Relaxed point defects in ZrNb2C3 (C2/m)

Each is one defect in a periodic cell, named by the atoms that it adds and removes. Nearby atoms may have rearranged, and its site needn't be the most stable one. Unless it was free, the lattice is the bulk crystal's, which may come from another functional.

Cu in place of one Zr atom (C36CuNb24Zr11), relaxed in r2SCAN:
72
Lattice="0 9.6506 0 6.4999 -4.8253 5.2636 3.7096 0 -10.5265" pbc="T T T"
C 4.624 6.409 -9.178
C 4.683 -0.03 -9.132
C 4.636 3.258 -9.145
Nb 2.808 0.014 -7.94
Nb 5.525 1.582 -7.944
Nb 2.798 3.159 -7.931
Nb 5.597 4.829 -7.876
Nb 2.796 6.435 -7.885
Nb 5.599 8.001 -7.866
C 6.48 -0.012 -6.624
C 3.726 1.579 -6.621
C 6.514 3.234 -6.619
C 3.691 4.826 -6.627
C 6.521 6.4 -6.602
C 3.732 8.054 -6.611
Zr 7.471 -1.642 -5.256
Nb 4.653 -0.013 -5.293
Zr 1.855 1.598 -5.263
Zr 7.425 1.608 -5.268
Zr 4.653 3.219 -5.277
Nb 1.855 4.809 -5.263
Nb 7.478 4.86 -5.252
Zr 1.855 8.046 -5.263
Zr 4.652 6.428 -5.241
C 8.356 -3.258 -3.908
C 5.562 -1.587 -3.913
C 2.815 -0.005 -3.901
C 8.393 -0.007 -3.902
C 5.56 1.583 -3.917
C 2.771 3.233 -3.914
C 8.352 3.237 -3.913
C 5.598 4.82 -3.892
C 2.765 6.405 -3.909
Nb 3.745 1.609 -2.669
Nb 3.699 -1.594 -2.632
Nb 6.511 -0.014 -2.637
Nb 6.511 3.231 -2.631
Nb 3.698 4.811 -2.626
Nb 6.464 6.434 -2.593
C 4.612 -0.005 -1.37
C 1.853 1.567 -1.355
C 7.444 1.58 -1.354
C 1.816 4.819 -1.361
C 7.395 4.82 -1.362
C 1.858 8.062 -1.35
C 7.438 -1.592 -1.349
C 4.647 3.238 -1.35
C 4.649 6.408 -1.346
Zr 5.556 -1.606 0.015
Nb 2.731 0.034 -0.011
Zr 5.558 1.603 -0.021
Cu 0 2.048 0
Zr 2.739 3.183 -0.007
Nb 0 4.825 0
Nb 5.557 4.813 0.03
Zr 2.785 6.434 0.005
Zr 0 8.094 0
C 3.689 1.575 1.339
C 6.478 3.229 1.349
C 6.483 -3.247 1.358
C 3.696 -1.592 1.356
C 6.518 0.001 1.365
C 3.729 4.813 1.361
Nb 4.612 0.003 2.613
Nb 7.414 1.61 2.622
Nb 4.61 3.176 2.603
Nb 7.402 -4.811 2.677
Nb 4.685 -3.244 2.682
Nb 7.411 -1.666 2.669
C 5.573 -1.567 3.882
C 5.586 1.584 3.915
C 5.526 4.795 3.869

Cu in place of one Nb atom (C36CuNb23Zr12), relaxed in r2SCAN:
72
Lattice="0 9.6506 0 6.4999 -4.8253 5.2636 3.7096 0 -10.5265" pbc="T T T"
Nb 3.709 4.843 -10.494
Zr 3.697 8.029 -10.487
C 4.653 0.007 -9.16
C 4.618 3.238 -9.176
C 4.658 6.409 -9.188
Nb 5.575 1.617 -7.876
Nb 2.782 3.23 -7.895
Nb 5.51 4.857 -7.896
Cu 2.782 6.051 -7.895
Nb 5.52 8.009 -7.899
Nb 2.782 9.616 -7.895
C 6.476 0.02 -6.623
C 3.731 1.593 -6.604
C 6.51 3.24 -6.611
C 3.709 4.762 -6.592
C 6.489 6.423 -6.625
C 3.773 8.172 -6.577
Zr 10.199 -3.216 -5.265
Zr 7.406 -1.619 -5.295
Zr 1.865 1.609 -5.261
Nb 7.393 4.855 -5.316
Zr 4.606 6.443 -5.309
Nb 4.671 0.03 -5.21
Zr 7.459 1.618 -5.217
Zr 4.658 3.207 -5.231
C 8.333 -3.232 -3.922
C 5.554 -1.586 -3.915
C 8.356 -0.064 -3.934
C 2.815 0.004 -3.899
C 5.575 1.598 -3.901
C 2.774 3.242 -3.91
C 8.291 3.347 -3.949
C 5.588 4.845 -3.903
C 2.771 6.417 -3.922
Nb 6.489 -3.208 -2.65
Nb 3.717 -1.602 -2.644
Nb 6.555 0.031 -2.63
Nb 3.723 1.614 -2.604
Nb 0.927 3.235 -2.632
Nb 6.544 3.184 -2.628
Nb 3.723 4.831 -2.646
Nb 0.927 6.453 -2.632
Nb 0.927 9.64 -2.632
C 7.446 -1.587 -1.35
C 4.613 0.004 -1.363
C 4.654 3.244 -1.351
C 1.83 4.827 -1.363
C 7.411 4.833 -1.366
C 4.664 6.415 -1.357
C 1.867 1.591 -1.347
C 7.406 1.584 -1.338
C 1.863 8.071 -1.346
Zr 5.577 -1.597 -0.009
Nb 2.762 -0.01 0.016
Nb 8.355 0.017 -0.032
Zr 5.545 1.61 0.034
Zr 2.778 3.229 0.009
Zr 8.368 3.204 -0.04
Nb 5.592 4.815 -0.016
Zr 2.81 6.436 -0.033
C 6.488 -3.235 1.348
C 6.492 3.246 1.346
C 3.701 -1.581 1.351
C 6.525 0.002 1.363
C 3.691 1.59 1.358
C 3.742 4.829 1.364
Nb 4.631 0.005 2.647
Nb 4.638 3.223 2.644
Nb 4.631 6.44 2.604
C 5.581 -1.583 3.91
C 5.584 1.592 3.923
C 5.539 4.83 3.899

Cu in place of one C atom (C35CuNb24Zr12), relaxed in r2SCAN:
72
Lattice="0 9.6506 0 6.4999 -4.8253 5.2636 3.7096 0 -10.5265" pbc="T T T"
C 4.663 -0.003 -9.164
C 4.628 6.409 -9.18
Cu 4.611 3.268 -9.146
Nb 2.815 0.013 -7.909
Nb 2.799 6.418 -7.914
Nb 5.542 8.036 -7.904
Nb 5.646 1.464 -7.819
Nb 5.681 4.959 -7.799
C 6.479 -0.018 -6.606
C 3.719 1.579 -6.606
C 6.516 3.24 -6.61
C 3.682 4.83 -6.624
C 6.519 6.429 -6.588
C 3.718 8.061 -6.614
Zr 7.439 -1.605 -5.26
Zr 1.853 1.597 -5.251
Zr 4.645 3.216 -5.298
Nb 1.853 4.835 -5.256
Nb 4.619 0.012 -5.233
Zr 7.415 1.621 -5.239
Nb 7.415 4.82 -5.205
Zr 4.625 6.438 -5.247
C 8.333 -3.24 -3.902
C 5.549 -1.588 -3.905
C 2.807 -0.007 -3.901
C 8.367 -0.001 -3.894
C 5.55 1.589 -3.913
C 2.771 3.243 -3.917
C 8.342 3.24 -3.901
C 5.588 4.823 -3.898
C 2.769 6.418 -3.917
Nb 0.963 0.006 -2.65
Nb 0.947 6.437 -2.652
Nb 6.499 0.006 -2.639
Nb 3.715 1.595 -2.643
Nb 6.479 3.206 -2.62
Nb 3.714 4.834 -2.646
Nb 6.492 6.42 -2.628
Nb 3.707 8.035 -2.626
Nb 9.117 -1.629 -2.53
C 4.611 -0.005 -1.371
C 1.874 1.584 -1.359
C 7.439 1.59 -1.351
C 4.677 3.237 -1.355
C 1.833 4.831 -1.378
C 7.394 4.817 -1.364
C 4.645 6.412 -1.351
C 1.878 8.063 -1.358
C 7.408 -1.592 -1.331
Zr 2.891 3.209 -0.1
Zr 5.568 -1.61 -0.013
Nb 2.769 0.009 0.022
Zr 5.575 1.596 0.005
Zr 8.358 3.218 -0.014
Nb 5.564 4.833 0.032
Zr 2.772 6.424 0.005
Zr 0.012 8.047 0.004
C 6.488 -3.24 1.347
C 3.706 -1.585 1.342
C 3.705 1.586 1.345
C 6.489 3.241 1.343
C 6.526 0.001 1.36
C 3.749 4.832 1.362
Nb 4.662 -3.191 2.612
Nb 7.417 -1.616 2.646
Nb 4.66 -0.014 2.608
Nb 4.63 3.202 2.64
C 5.588 -1.585 3.905
C 5.572 1.612 3.893
C 5.544 4.814 3.887
Nb 6.433 0.12 5.13
Zr 6.452 -3.312 5.174
